Relaxed surfaces of InHf3N2 (P63/mmc)

Miller indices refer to the conventional cell with roughly a = 3.2 Å, c = 20.2 Å. A slab's termination, or an adsorbate's site, needn't be the most stable one. Unless it was free, the lattice is the bulk crystal's, which may come from another functional.

A (10-10) slab (24 Hf, 8 In and 16 N atoms), relaxed in r2SCAN with the first 32 atoms held:
48
Lattice="3.2006 0 0 0 20.2573 0 0 0 28.8592" pbc="T T F"
Hf 0 2.607 11.196
Hf 0 7.521 11.196
N 0 11.41 11.196
N 0 18.976 11.196
N 1.6 1.281 12.12
N 1.6 8.848 12.12
Hf 1.6 12.736 12.12
Hf 1.6 17.65 12.12
Hf 0 0 13.044
In 0 5.064 13.044
Hf 0 10.129 13.044
In 0 15.193 13.044
Hf 1.6 2.607 13.968
Hf 1.6 7.521 13.968
N 1.6 11.41 13.968
N 1.6 18.976 13.968
N 0 1.281 14.892
N 0 8.848 14.892
Hf 0 12.736 14.892
Hf 0 17.65 14.892
Hf 1.6 0 15.815
In 1.6 5.064 15.815
Hf 1.6 10.129 15.815
In 1.6 15.193 15.815
Hf 0 2.607 16.739
Hf 0 7.521 16.739
N 0 11.41 16.739
N 0 18.976 16.739
N 1.6 1.281 17.663
N 1.6 8.848 17.663
Hf 1.6 12.736 17.663
Hf 1.6 17.65 17.663
In 0 5.064 7.568
Hf 1.6 2.547 8.591
Hf 1.6 7.582 8.591
N 0 1.21 9.273
N 0 8.919 9.273
In 1.6 5.064 10.287
Hf 1.6 0.08 10.356
Hf 1.6 10.049 10.356
Hf 0 10.209 18.503
Hf 0 20.177 18.503
In 0 15.193 18.573
N 1.6 11.338 19.586
N 1.6 19.048 19.586
Hf 0 12.675 20.268
Hf 0 17.711 20.268
In 1.6 15.193 21.291

A (10-10) slab (24 Hf, 8 In and 16 N atoms), relaxed in r2SCAN with the first 24 atoms held:
48
Lattice="3.2006 0 0 0 20.2573 0 0 0 28.8592" pbc="T T F"
In 0 5.064 6.318
Hf 1.6 2.547 7.341
Hf 1.6 7.582 7.341
N 0 1.21 8.023
N 0 8.919 8.023
In 1.6 5.064 9.037
Hf 1.6 0.08 9.106
Hf 1.6 10.049 9.106
Hf 0 2.607 9.946
Hf 0 7.521 9.946
N 0 11.41 9.946
N 0 18.976 9.946
N 1.6 1.281 10.87
N 1.6 8.848 10.87
Hf 1.6 12.736 10.87
Hf 1.6 17.65 10.87
Hf 0 0 11.794
In 0 5.064 11.794
Hf 0 10.129 11.794
In 0 15.193 11.794
Hf 1.6 2.607 12.718
Hf 1.6 7.521 12.718
N 1.6 11.41 12.718
N 1.6 18.976 12.718
N 0 1.298 13.68
N 0 8.831 13.68
Hf 0 12.725 13.652
Hf 0 17.661 13.652
Hf 1.6 10.145 14.515
Hf 1.6 20.241 14.515
In 1.6 15.193 14.56
In 1.6 5.064 14.871
Hf 0 2.491 15.494
Hf 0 7.638 15.494
N 0 11.423 15.469
N 0 18.963 15.469
N 1.6 1.302 16.431
N 1.6 8.827 16.431
Hf 1.6 12.765 16.417
Hf 1.6 17.621 16.417
Hf 0 10.237 17.241
Hf 0 20.149 17.241
In 0 15.193 17.332
N 1.6 11.352 18.33
N 1.6 19.034 18.33
Hf 0 12.677 19.022
Hf 0 17.709 19.022
In 1.6 15.193 20.047

A (10-10) slab with C added as an adsorbate (1 C, 48 Hf, 16 In and 32 N atoms), relaxed in r2SCAN with the first 48 atoms held:
97
Lattice="6.4013 0 0 0 20.2573 0 0 0 28.8592" pbc="T T F"
In 0 5.064 6.318
In 3.201 5.064 6.318
Hf 1.6 2.547 7.341
Hf 4.801 2.547 7.341
Hf 1.6 7.582 7.341
Hf 4.801 7.582 7.341
N 0 1.21 8.023
N 3.201 1.21 8.023
N 0 8.919 8.023
N 3.201 8.919 8.023
In 1.6 5.064 9.037
In 4.801 5.064 9.037
Hf 1.6 0.08 9.106
Hf 4.801 0.08 9.106
Hf 1.6 10.049 9.106
Hf 4.801 10.049 9.106
Hf 0 2.607 9.946
Hf 3.201 2.607 9.946
Hf 0 7.521 9.946
Hf 3.201 7.521 9.946
N 0 11.41 9.946
N 3.201 11.41 9.946
N 0 18.976 9.946
N 3.201 18.976 9.946
N 1.6 1.281 10.87
N 4.801 1.281 10.87
N 1.6 8.848 10.87
N 4.801 8.848 10.87
Hf 1.6 12.736 10.87
Hf 4.801 12.736 10.87
Hf 1.6 17.65 10.87
Hf 4.801 17.65 10.87
Hf 0 0 11.794
Hf 3.201 0 11.794
In 0 5.064 11.794
In 3.201 5.064 11.794
Hf 0 10.129 11.794
Hf 3.201 10.129 11.794
In 0 15.193 11.794
In 3.201 15.193 11.794
Hf 1.6 2.607 12.718
Hf 4.801 2.607 12.718
Hf 1.6 7.521 12.718
Hf 4.801 7.521 12.718
N 1.6 11.41 12.718
N 4.801 11.41 12.718
N 1.6 18.976 12.718
N 4.801 18.976 12.718
N 0 1.297 13.675
N 3.201 1.297 13.675
N 3.205 8.835 13.678
N 6.397 8.835 13.678
Hf 0.004 12.732 13.657
Hf 3.196 12.732 13.657
Hf 0.001 17.664 13.669
Hf 3.2 17.664 13.669
Hf 1.6 10.148 14.523
Hf 4.801 10.153 14.526
In 4.801 15.2 14.535
Hf 1.6 20.247 14.511
Hf 4.801 20.247 14.511
In 1.6 15.196 14.568
In 1.6 5.058 14.868
In 4.801 5.06 14.866
Hf 0 2.493 15.492
Hf 3.201 2.493 15.492
Hf 0.001 7.624 15.479
Hf 3.199 7.624 15.479
N 0.01 11.425 15.5
N 3.19 11.425 15.5
N 0.003 18.966 15.476
N 3.197 18.966 15.476
N 1.6 1.312 16.42
N 4.801 1.312 16.42
N 1.6 8.837 16.43
N 4.801 8.835 16.424
Hf 1.6 12.771 16.401
Hf 4.801 12.767 16.357
Hf 1.6 17.597 16.433
Hf 4.801 17.607 16.432
Hf 0.002 10.225 17.233
Hf 3.198 10.225 17.233
Hf 0 20.161 17.232
Hf 3.2 20.161 17.232
In 3.235 15.165 17.37
In 6.366 15.165 17.37
N 4.801 11.377 18.203
N 1.6 11.341 18.294
N 1.6 19.057 18.323
N 4.801 19.054 18.321
Hf 0.008 17.745 19.01
Hf 3.193 17.745 19.01
Hf 3.274 12.68 19.185
Hf 6.327 12.681 19.185
In 1.6 15.236 19.972
In 4.801 15.433 20.263
C 4.8 13.267 20.455

A (10-10) slab with H added as an adsorbate (1 H, 48 Hf, 16 In and 32 N atoms), relaxed in r2SCAN with the first 48 atoms held:
97
Lattice="6.4013 0 0 0 20.2573 0 0 0 28.8592" pbc="T T F"
In 0 5.064 6.318
In 3.201 5.064 6.318
Hf 1.6 2.547 7.341
Hf 4.801 2.547 7.341
Hf 1.6 7.582 7.341
Hf 4.801 7.582 7.341
N 0 1.21 8.023
N 3.201 1.21 8.023
N 0 8.919 8.023
N 3.201 8.919 8.023
In 1.6 5.064 9.037
In 4.801 5.064 9.037
Hf 1.6 0.08 9.106
Hf 4.801 0.08 9.106
Hf 1.6 10.049 9.106
Hf 4.801 10.049 9.106
Hf 0 2.607 9.946
Hf 3.201 2.607 9.946
Hf 0 7.521 9.946
Hf 3.201 7.521 9.946
N 0 11.41 9.946
N 3.201 11.41 9.946
N 0 18.976 9.946
N 3.201 18.976 9.946
N 1.6 1.281 10.87
N 4.801 1.281 10.87
N 1.6 8.848 10.87
N 4.801 8.848 10.87
Hf 1.6 12.736 10.87
Hf 4.801 12.736 10.87
Hf 1.6 17.65 10.87
Hf 4.801 17.65 10.87
Hf 0 0 11.794
Hf 3.201 0 11.794
In 0 5.064 11.794
In 3.201 5.064 11.794
Hf 0 10.129 11.794
Hf 3.201 10.129 11.794
In 0 15.193 11.794
In 3.201 15.193 11.794
Hf 1.6 2.607 12.718
Hf 4.801 2.607 12.718
Hf 1.6 7.521 12.718
Hf 4.801 7.521 12.718
N 1.6 11.41 12.718
N 4.801 11.41 12.718
N 1.6 18.976 12.718
N 4.801 18.976 12.718
N 0.001 1.297 13.674
N 3.2 1.297 13.674
N 0.001 8.832 13.671
N 3.199 8.832 13.671
Hf 3.203 12.723 13.666
Hf 6.399 12.723 13.667
Hf -0.001 17.662 13.668
Hf 3.201 17.662 13.668
Hf 1.6 10.136 14.51
Hf 4.801 10.136 14.511
Hf 1.6 20.244 14.514
Hf 4.801 20.246 14.51
In 1.6 15.189 14.567
In 4.801 15.19 14.553
In 1.601 5.06 14.863
In 4.801 5.059 14.862
Hf 3.201 2.497 15.488
Hf 6.401 2.497 15.488
Hf 0 7.623 15.478
Hf 3.201 7.623 15.478
N 3.203 11.422 15.48
N 6.398 11.422 15.48
N -0.001 18.968 15.475
N 3.201 18.968 15.475
N 1.6 1.313 16.423
N 4.801 1.311 16.421
N 1.6 8.811 16.414
N 4.801 8.81 16.421
Hf 1.6 12.756 16.433
Hf 4.801 12.759 16.436
Hf 1.6 17.601 16.448
Hf 4.801 17.617 16.42
Hf 0 10.218 17.226
Hf 3.2 10.218 17.226
Hf 0.003 20.171 17.23
Hf 3.198 20.171 17.23
In 3.221 15.17 17.336
In 6.381 15.17 17.336
N 1.6 11.291 18.258
N 4.801 11.349 18.33
N 1.6 19.057 18.331
N 4.801 19.073 18.314
Hf 3.227 17.756 19.016
Hf 6.375 17.756 19.016
Hf 0.048 12.611 19.085
Hf 3.152 12.611 19.085
In 1.6 15.373 19.932
In 4.801 15.16 20.078
H 1.6 12.661 20.392

A (10-10) slab with Cl added as an adsorbate (1 Cl, 48 Hf, 16 In and 32 N atoms), relaxed in r2SCAN with the first 48 atoms held:
97
Lattice="6.4013 0 0 0 20.2573 0 0 0 28.8592" pbc="T T F"
In 0 5.064 6.318
In 3.201 5.064 6.318
Hf 1.6 2.547 7.341
Hf 4.801 2.547 7.341
Hf 1.6 7.582 7.341
Hf 4.801 7.582 7.341
N 0 1.21 8.023
N 3.201 1.21 8.023
N 0 8.919 8.023
N 3.201 8.919 8.023
In 1.6 5.064 9.037
In 4.801 5.064 9.037
Hf 1.6 0.08 9.106
Hf 4.801 0.08 9.106
Hf 1.6 10.049 9.106
Hf 4.801 10.049 9.106
Hf 0 2.607 9.946
Hf 3.201 2.607 9.946
Hf 0 7.521 9.946
Hf 3.201 7.521 9.946
N 0 11.41 9.946
N 3.201 11.41 9.946
N 0 18.976 9.946
N 3.201 18.976 9.946
N 1.6 1.281 10.87
N 4.801 1.281 10.87
N 1.6 8.848 10.87
N 4.801 8.848 10.87
Hf 1.6 12.736 10.87
Hf 4.801 12.736 10.87
Hf 1.6 17.65 10.87
Hf 4.801 17.65 10.87
Hf 0 0 11.794
Hf 3.201 0 11.794
In 0 5.064 11.794
In 3.201 5.064 11.794
Hf 0 10.129 11.794
Hf 3.201 10.129 11.794
In 0 15.193 11.794
In 3.201 15.193 11.794
Hf 1.6 2.607 12.718
Hf 4.801 2.607 12.718
Hf 1.6 7.521 12.718
Hf 4.801 7.521 12.718
N 1.6 11.41 12.718
N 4.801 11.41 12.718
N 1.6 18.976 12.718
N 4.801 18.976 12.718
N 0 1.297 13.674
N 3.2 1.297 13.674
N 0.001 8.834 13.673
N 3.2 8.834 13.673
Hf 3.203 12.724 13.666
Hf 6.399 12.724 13.666
Hf 3.201 17.663 13.669
Hf 6.401 17.663 13.669
Hf 1.6 10.139 14.51
Hf 4.801 10.141 14.514
In 4.801 15.192 14.545
Hf 1.6 20.245 14.513
Hf 4.801 20.247 14.51
In 1.6 15.189 14.558
In 1.6 5.062 14.869
In 4.801 5.059 14.864
Hf 0 2.495 15.49
Hf 3.201 2.495 15.49
Hf 3.202 7.626 15.48
Hf 6.4 7.626 15.48
N 0 11.427 15.484
N 3.201 11.427 15.484
N 0 18.967 15.476
N 3.2 18.967 15.476
N 1.6 1.312 16.423
N 4.801 1.31 16.421
N 1.6 8.821 16.414
N 4.801 8.814 16.429
Hf 1.6 12.764 16.431
Hf 4.801 12.767 16.427
Hf 4.801 17.615 16.416
Hf 1.6 17.59 16.45
Hf 0.005 10.223 17.224
Hf 3.196 10.223 17.224
Hf 0.004 20.167 17.23
Hf 3.197 20.167 17.23
In 3.234 15.16 17.332
In 6.368 15.16 17.332
N 1.6 11.323 18.223
N 4.801 11.375 18.324
N 1.6 19.055 18.331
N 4.801 19.066 18.31
Hf 3.225 17.748 19.014
Hf 6.377 17.748 19.014
Hf 0.017 12.587 19.134
Hf 3.183 12.587 19.134
In 1.6 15.348 19.895
In 4.801 15.158 20.081
Cl 1.6 11.988 21.111

A (10-10) slab with Cl added as an adsorbate (1 Cl, 48 Hf, 16 In and 32 N atoms), relaxed in r2SCAN with the first 48 atoms held:
97
Lattice="6.4013 0 0 0 20.2573 0 0 0 28.8592" pbc="T T F"
In 0 5.064 6.318
In 3.201 5.064 6.318
Hf 1.6 2.547 7.341
Hf 4.801 2.547 7.341
Hf 1.6 7.582 7.341
Hf 4.801 7.582 7.341
N 0 1.21 8.023
N 3.201 1.21 8.023
N 0 8.919 8.023
N 3.201 8.919 8.023
In 1.6 5.064 9.037
In 4.801 5.064 9.037
Hf 1.6 0.08 9.106
Hf 4.801 0.08 9.106
Hf 1.6 10.049 9.106
Hf 4.801 10.049 9.106
Hf 0 2.607 9.946
Hf 3.201 2.607 9.946
Hf 0 7.521 9.946
Hf 3.201 7.521 9.946
N 0 11.41 9.946
N 3.201 11.41 9.946
N 0 18.976 9.946
N 3.201 18.976 9.946
N 1.6 1.281 10.87
N 4.801 1.281 10.87
N 1.6 8.848 10.87
N 4.801 8.848 10.87
Hf 1.6 12.736 10.87
Hf 4.801 12.736 10.87
Hf 1.6 17.65 10.87
Hf 4.801 17.65 10.87
Hf 0 0 11.794
Hf 3.201 0 11.794
In 0 5.064 11.794
In 3.201 5.064 11.794
Hf 0 10.129 11.794
Hf 3.201 10.129 11.794
In 0 15.193 11.794
In 3.201 15.193 11.794
Hf 1.6 2.607 12.718
Hf 4.801 2.607 12.718
Hf 1.6 7.521 12.718
Hf 4.801 7.521 12.718
N 1.6 11.41 12.718
N 4.801 11.41 12.718
N 1.6 18.976 12.718
N 4.801 18.976 12.718
N 0 1.296 13.677
N 3.201 1.296 13.677
N 0 8.837 13.684
N 3.201 8.836 13.68
Hf 0 12.724 13.659
Hf 3.201 12.728 13.655
Hf 0 17.661 13.665
Hf 3.201 17.667 13.665
Hf 1.601 10.152 14.52
Hf 4.8 10.152 14.52
In 1.597 15.194 14.543
In 4.804 15.194 14.543
Hf 1.6 20.245 14.513
Hf 4.801 20.245 14.513
In 1.602 5.065 14.871
In 4.8 5.065 14.869
Hf 0 2.491 15.496
Hf 3.201 2.486 15.498
Hf 0 7.641 15.496
Hf 3.201 7.647 15.499
N 0 11.435 15.478
N 3.201 11.433 15.473
N 0 18.962 15.474
N 3.201 18.954 15.477
N 1.599 1.302 16.426
N 4.802 1.302 16.426
N 1.601 8.835 16.434
N 4.8 8.834 16.434
Hf 1.607 12.778 16.401
Hf 4.795 12.778 16.401
Hf 1.594 17.597 16.425
Hf 4.808 17.598 16.425
Hf 0 10.247 17.232
Hf 3.201 10.249 17.237
Hf 3.201 20.143 17.238
Hf 0 20.151 17.236
In 3.201 15.194 17.312
In 0 15.126 17.364
N 1.602 11.397 18.285
N 4.798 11.397 18.287
N 1.601 19.034 18.328
N 4.801 19.035 18.327
Hf 3.2 12.713 18.998
Hf 0 17.725 19.019
Hf 3.201 17.71 19.016
Hf 6.4 12.515 19.268
In 1.62 15.208 20.029
In 4.78 15.206 20.031
Cl 0.016 11.276 21.311

A (10-10) slab with Hf2In2 beyond the crystal's formula (26 Hf, 10 In and 16 N atoms), relaxed in r2SCAN:
52
Lattice="3.2006 0 0 0 20.2573 0 0 0 26.0873" pbc="T T F"
In 0 15.193 7.36
In 0 5.064 7.529
Hf 0 0.093 7.644
Hf 0 10.035 7.644
Hf 1.6 2.561 8.39
Hf 1.6 7.568 8.39
N 1.6 11.375 8.426
N 1.6 19.011 8.426
Hf 0 12.622 9.295
Hf 0 17.764 9.295
N 0 1.341 9.393
N 0 8.787 9.393
In 1.6 15.193 10.103
Hf 1.6 0.052 10.314
In 1.6 5.064 10.303
Hf 1.6 10.077 10.314
Hf 0 2.628 11.219
Hf 0 7.5 11.219
N 0 11.403 11.193
N 0 18.983 11.193
Hf 1.6 12.755 12.076
Hf 1.6 17.631 12.076
N 1.6 1.313 12.17
N 1.6 8.815 12.17
Hf 0 0 13.044
Hf 0 10.129 13.044
In 0 15.193 12.964
In 0 5.064 13.123
N 1.6 11.442 13.918
N 1.6 18.944 13.918
Hf 1.6 2.627 14.011
Hf 1.6 7.502 14.011
N 0 1.274 14.894
N 0 8.854 14.894
Hf 0 12.757 14.868
Hf 0 17.629 14.868
Hf 1.6 10.18 15.773
In 1.6 15.193 15.784
Hf 1.6 20.206 15.773
In 1.6 5.064 15.984
N 0 11.47 16.694
N 0 18.916 16.694
Hf 0 2.493 16.793
Hf 0 7.635 16.793
N 1.6 1.247 17.661
N 1.6 8.882 17.661
Hf 1.6 12.69 17.697
Hf 1.6 17.696 17.697
Hf 0 10.222 18.443
Hf 0 20.164 18.443
In 0 15.193 18.558
In 0 5.064 18.727

A (10-10) slab with HfIn3 beyond the crystal's formula (52 Hf, 20 In and 34 N atoms), relaxed in r2SCAN:
106
Lattice="3.2006 0 0 0 40.5147 0 0 0 27.9352" pbc="T T F"
N 0 8.948 7.739
In 1.6 15.212 8.287
In 1.6 35.425 8.314
In 1.6 5.001 8.429
Hf 1.6 10.025 8.446
In 1.6 25.336 8.463
Hf 1.6 0.063 8.575
Hf 1.6 20.369 8.568
Hf 1.6 30.302 8.613
Hf 0 7.528 9.161
Hf 0 2.533 9.31
N 0 11.445 9.33
N 0 19.029 9.345
Hf 0 22.834 9.322
Hf 0 27.83 9.342
N 0 31.63 9.408
N 0 39.24 9.358
N 1.6 8.774 10.188
Hf 1.6 12.644 10.17
Hf 1.6 17.779 10.212
Hf 1.6 37.998 10.234
N 1.6 1.32 10.318
N 1.6 21.611 10.321
Hf 1.6 32.873 10.279
N 1.6 29.046 10.359
In 0 15.208 11.028
In 0 35.432 11.061
Hf 0 0.031 11.242
In 0 5.05 11.227
Hf 0 10.101 11.192
Hf 0 20.318 11.238
In 0 25.328 11.241
Hf 0 30.32 11.286
Hf 1.6 2.622 12.137
Hf 1.6 7.509 12.088
N 1.6 11.424 12.052
N 1.6 18.99 12.113
N 1.6 39.229 12.128
Hf 1.6 22.892 12.152
Hf 1.6 27.758 12.177
N 1.6 31.655 12.166
N 0 8.812 13.019
Hf 0 12.761 12.964
Hf 0 17.64 12.992
Hf 0 37.88 13.017
N 0 1.307 13.085
N 0 21.575 13.097
N 0 29.068 13.142
Hf 0 32.997 13.07
Hf 1.6 10.124 13.906
In 1.6 15.196 13.87
In 1.6 35.443 13.911
Hf 1.6 0 13.968
In 1.6 5.072 14.024
Hf 1.6 20.257 13.968
Hf 1.6 30.39 14.029
In 1.6 25.319 14.065
N 0 11.447 14.793
N 0 18.94 14.838
Hf 0 2.635 14.918
Hf 0 7.518 14.865
Hf 0 22.875 14.943
N 0 31.702 14.916
N 0 39.208 14.851
Hf 0 27.754 14.972
N 1.6 1.285 15.807
N 1.6 8.86 15.769
Hf 1.6 12.756 15.758
Hf 1.6 17.623 15.783
N 1.6 21.525 15.822
Hf 1.6 33.006 15.847
Hf 1.6 37.893 15.798
N 1.6 29.091 15.883
Hf 0 10.195 16.649
In 0 15.187 16.695
Hf 0 20.197 16.697
Hf 0 30.414 16.743
In 0 35.465 16.708
Hf 0 40.484 16.694
In 0 5.083 16.874
In 0 25.307 16.907
N 1.6 11.469 17.576
N 1.6 18.904 17.615
N 1.6 39.195 17.617
Hf 1.6 2.517 17.702
Hf 1.6 7.642 17.657
Hf 1.6 22.735 17.723
N 1.6 31.74 17.747
Hf 1.6 27.871 17.765
N 0 8.885 18.527
N 0 1.275 18.577
Hf 0 12.684 18.593
Hf 0 17.681 18.613
N 0 21.486 18.59
N 0 29.07 18.605
Hf 0 37.982 18.626
Hf 0 32.987 18.775
Hf 1.6 10.213 19.322
Hf 1.6 20.145 19.367
Hf 1.6 40.451 19.36
In 1.6 15.179 19.472
Hf 1.6 30.489 19.489
In 1.6 35.513 19.506
In 1.6 5.09 19.621
In 1.6 25.303 19.649
N 0 31.566 20.197

A (10-10) slab with Hf4In2 beyond the crystal's formula (52 Hf, 18 In and 32 N atoms), relaxed in r2SCAN:
102
Lattice="3.2006 0 0 0 40.5147 0 0 0 26.0873" pbc="T T F"
In 0 15.199 7.348
In 0 5.055 7.539
In 0 25.334 7.538
Hf 0 10.028 7.63
Hf 0 20.362 7.645
Hf 0 0.068 7.656
Hf 0 30.322 7.671
Hf 1.6 2.546 8.381
Hf 1.6 7.561 8.382
N 1.6 11.371 8.41
N 1.6 19.019 8.424
Hf 1.6 22.829 8.398
Hf 1.6 27.842 8.394
N 1.6 31.681 8.443
N 1.6 39.222 8.427
Hf 0 12.621 9.274
Hf 0 17.77 9.287
N 0 1.352 9.402
N 0 8.781 9.381
N 0 21.606 9.396
N 0 29.039 9.415
Hf 0 32.859 9.398
Hf 0 38.043 9.382
In 1.6 35.45 9.899
In 1.6 15.196 10.089
Hf 1.6 0.064 10.314
In 1.6 5.057 10.321
Hf 1.6 10.072 10.298
Hf 1.6 20.314 10.316
In 1.6 25.331 10.31
Hf 1.6 30.327 10.33
Hf 0 2.627 11.229
Hf 0 7.496 11.212
N 0 11.401 11.176
N 0 18.986 11.19
Hf 0 22.891 11.224
Hf 0 27.762 11.24
N 0 31.646 11.221
N 0 39.256 11.205
Hf 1.6 12.757 12.05
Hf 1.6 17.631 12.069
Hf 1.6 33.029 12.103
Hf 1.6 37.87 12.081
N 1.6 1.316 12.167
N 1.6 8.814 12.151
N 1.6 21.573 12.172
N 1.6 29.071 12.186
In 0 35.451 12.897
Hf 0 0 13.044
Hf 0 10.124 13.03
In 0 15.192 12.951
Hf 0 20.257 13.044
In 0 25.323 13.137
Hf 0 30.391 13.058
In 0 5.063 13.19
N 1.6 11.443 13.902
N 1.6 18.942 13.915
N 1.6 31.7 13.936
N 1.6 39.198 13.92
Hf 1.6 2.645 14.007
Hf 1.6 7.485 13.984
Hf 1.6 22.883 14.018
Hf 1.6 27.758 14.038
Hf 0 12.753 14.848
N 0 1.258 14.882
N 0 8.868 14.866
Hf 0 17.624 14.863
N 0 21.529 14.897
N 0 29.114 14.911
Hf 0 33.019 14.875
Hf 0 37.887 14.858
Hf 1.6 10.188 15.757
In 1.6 15.183 15.777
Hf 1.6 20.201 15.772
Hf 1.6 30.443 15.789
In 1.6 35.457 15.766
Hf 1.6 40.451 15.774
In 1.6 25.319 15.998
In 1.6 5.064 16.189
Hf 0 2.471 16.705
Hf 0 7.655 16.689
N 0 11.476 16.673
N 0 18.908 16.691
N 0 31.734 16.706
N 0 39.162 16.685
Hf 0 22.744 16.8
Hf 0 27.894 16.813
N 1.6 8.833 17.645
N 1.6 1.293 17.66
Hf 1.6 12.672 17.693
Hf 1.6 17.686 17.69
N 1.6 21.496 17.663
N 1.6 29.143 17.678
Hf 1.6 32.954 17.705
Hf 1.6 37.969 17.707
Hf 0 10.193 18.417
Hf 0 20.153 18.442
Hf 0 40.446 18.431
In 0 15.181 18.55
Hf 0 30.486 18.457
In 0 35.46 18.548
In 0 25.316 18.74

A (10-10) slab with HfIn3 beyond the crystal's formula (52 Hf, 20 In and 34 N atoms), relaxed in r2SCAN:
106
Lattice="6.4013 0 0 0 20.2573 0 0 0 27.9352" pbc="T T F"
N 0 9.011 7.703
In 1.605 15.196 8.299
In 4.796 15.196 8.299
In 1.631 5.036 8.442
In 4.771 5.036 8.442
Hf 1.571 10.04 8.514
Hf 4.831 10.04 8.514
Hf 1.6 0.082 8.573
Hf 4.801 0.082 8.573
Hf 0 7.532 9.118
Hf 0 2.552 9.309
Hf 3.201 2.552 9.318
N 3.201 11.443 9.345
Hf 3.201 7.536 9.381
N 0 11.375 9.395
N 0 19.003 9.355
N 3.201 19.003 9.354
Hf 1.611 12.631 10.232
Hf 4.79 12.631 10.232
Hf 1.6 17.756 10.225
Hf 4.801 17.756 10.225
N 1.601 1.332 10.319
N 4.8 1.332 10.319
N 1.576 8.788 10.256
N 4.825 8.788 10.256
In 0 15.188 11.046
In 3.201 15.189 11.052
Hf 0 0.045 11.239
Hf 3.201 0.042 11.242
In 3.201 5.046 11.226
In 0 5.068 11.219
Hf 0 10.066 11.228
Hf 3.201 10.084 11.226
Hf 1.597 2.626 12.141
Hf 4.804 2.626 12.141
Hf 1.604 7.511 12.113
Hf 4.797 7.511 12.113
N 1.595 11.411 12.108
N 4.806 11.411 12.108
N 1.6 18.979 12.122
N 4.801 18.979 12.122
Hf 0 12.75 13.025
Hf 3.201 12.744 13.01
Hf 0 17.632 13.005
Hf 3.201 17.626 13.009
N 0 1.311 13.09
N 3.201 1.313 13.089
N 0 8.808 13.082
N 3.201 8.814 13.086
In 1.599 15.186 13.899
In 4.802 15.186 13.899
Hf 1.6 0 13.968
Hf 4.801 0 13.968
In 1.601 5.071 14.037
In 4.8 5.071 14.037
Hf 1.6 10.129 13.968
Hf 4.801 10.129 13.968
N 0 11.443 14.849
N 0 18.944 14.846
N 3.201 18.946 14.845
Hf 0 2.632 14.926
Hf 3.201 2.626 14.93
Hf 0 7.514 14.925
Hf 3.201 7.508 14.91
N 3.201 11.449 14.854
N 1.6 1.279 15.813
N 4.801 1.279 15.813
N 1.605 8.847 15.827
N 4.796 8.847 15.827
Hf 1.597 12.746 15.822
Hf 4.805 12.746 15.822
Hf 1.603 17.632 15.794
Hf 4.798 17.632 15.794
Hf 0 10.174 16.709
Hf 3.201 10.191 16.707
In 0 15.212 16.709
In 3.201 15.19 16.716
Hf 0 20.215 16.694
Hf 3.201 20.212 16.696
In 0 5.069 16.883
In 3.201 5.069 16.889
N 1.6 18.925 17.616
N 4.802 18.925 17.616
Hf 1.601 2.502 17.71
Hf 4.801 2.502 17.71
Hf 1.59 7.627 17.703
Hf 4.812 7.627 17.703
N 1.625 11.469 17.679
N 4.777 11.469 17.679
N 3.201 8.883 18.541
N 0 1.254 18.581
N 3.201 1.255 18.58
N 0 8.814 18.59
Hf 0 12.721 18.554
Hf 0 17.706 18.617
Hf 3.201 17.706 18.626
Hf 3.201 12.725 18.817
Hf 1.63 10.217 19.421
Hf 4.771 10.217 19.421
Hf 1.601 20.175 19.362
Hf 4.801 20.175 19.362
In 1.57 15.221 19.493
In 4.831 15.221 19.493
In 1.595 5.062 19.636
In 4.806 5.062 19.636
N 3.201 11.247 20.232

A (10-10) slab with Hf2 beyond the crystal's formula (26 Hf, 8 In and 16 N atoms), relaxed in r2SCAN:
50
Lattice="3.2006 0 0 0 20.2573 0 0 0 26.0873" pbc="T T F"
In 0 5.064 7.534
Hf 0 0.079 7.656
Hf 0 10.049 7.656
Hf 1.6 2.556 8.383
Hf 1.6 7.573 8.383
N 1.6 11.411 8.425
N 1.6 18.975 8.425
N 0 1.361 9.405
N 0 8.768 9.405
Hf 0 12.594 9.378
Hf 0 17.792 9.378
In 1.6 15.193 9.883
Hf 1.6 0.069 10.313
In 1.6 5.064 10.323
Hf 1.6 10.059 10.313
Hf 0 2.632 11.236
Hf 0 7.497 11.236
N 0 11.382 11.202
N 0 19.004 11.202
Hf 1.6 12.774 12.074
Hf 1.6 17.612 12.074
N 1.6 1.318 12.17
N 1.6 8.811 12.17
In 0 15.193 12.882
Hf 0 0 13.044
Hf 0 10.129 13.044
In 0 5.064 13.206
N 1.6 11.446 13.918
N 1.6 18.94 13.918
Hf 1.6 2.645 14.014
Hf 1.6 7.484 14.014
N 0 1.254 14.886
N 0 8.875 14.886
Hf 0 12.76 14.852
Hf 0 17.626 14.852
Hf 1.6 10.198 15.775
In 1.6 15.193 15.764
Hf 1.6 20.188 15.775
In 1.6 5.064 16.204
Hf 0 2.465 16.71
Hf 0 7.663 16.71
N 0 11.489 16.682
N 0 18.897 16.682
N 1.6 1.283 17.662
N 1.6 8.846 17.662
Hf 1.6 12.684 17.705
Hf 1.6 17.702 17.705
Hf 0 10.208 18.431
Hf 0 20.178 18.431
In 0 15.193 18.553

A (10-10) slab with Hf2In2N2 beyond the crystal's formula (26 Hf, 10 In and 18 N atoms), relaxed in r2SCAN:
54
Lattice="3.2006 0 0 0 20.2573 0 0 0 27.9352" pbc="T T F"
N 0 8.966 7.765
In 1.6 15.187 8.314
In 1.6 5.014 8.434
Hf 1.6 10.032 8.481
Hf 1.6 0.077 8.576
Hf 0 7.536 9.178
Hf 0 2.545 9.314
N 0 11.444 9.388
N 0 18.998 9.357
N 1.6 8.774 10.217
Hf 1.6 12.633 10.228
Hf 1.6 17.751 10.234
N 1.6 1.33 10.321
In 0 15.184 11.064
Hf 0 0.04 11.242
In 0 5.056 11.231
Hf 0 10.082 11.233
Hf 1.6 2.628 12.142
Hf 1.6 7.511 12.108
N 1.6 11.412 12.096
N 1.6 18.978 12.126
Hf 0 12.738 13.037
Hf 0 17.628 13.015
N 0 1.311 13.087
N 0 8.805 13.065
In 1.6 15.182 13.899
Hf 1.6 0 13.968
In 1.6 5.075 14.036
Hf 1.6 10.129 13.968
N 0 18.946 14.848
Hf 0 2.63 14.921
Hf 0 7.519 14.898
N 0 11.452 14.87
N 1.6 1.28 15.809
N 1.6 8.846 15.839
Hf 1.6 12.746 15.827
Hf 1.6 17.629 15.793
Hf 0 10.175 16.702
In 0 15.201 16.704
Hf 0 20.217 16.693
In 0 5.073 16.871
N 1.6 18.927 17.615
Hf 1.6 2.506 17.702
Hf 1.6 7.624 17.707
N 1.6 11.483 17.719
N 0 8.813 18.547
N 0 1.26 18.578
Hf 0 17.713 18.621
Hf 0 12.721 18.757
Hf 1.6 20.18 19.359
Hf 1.6 10.225 19.454
In 1.6 15.243 19.502
In 1.6 5.07 19.621
N 0 11.291 20.17
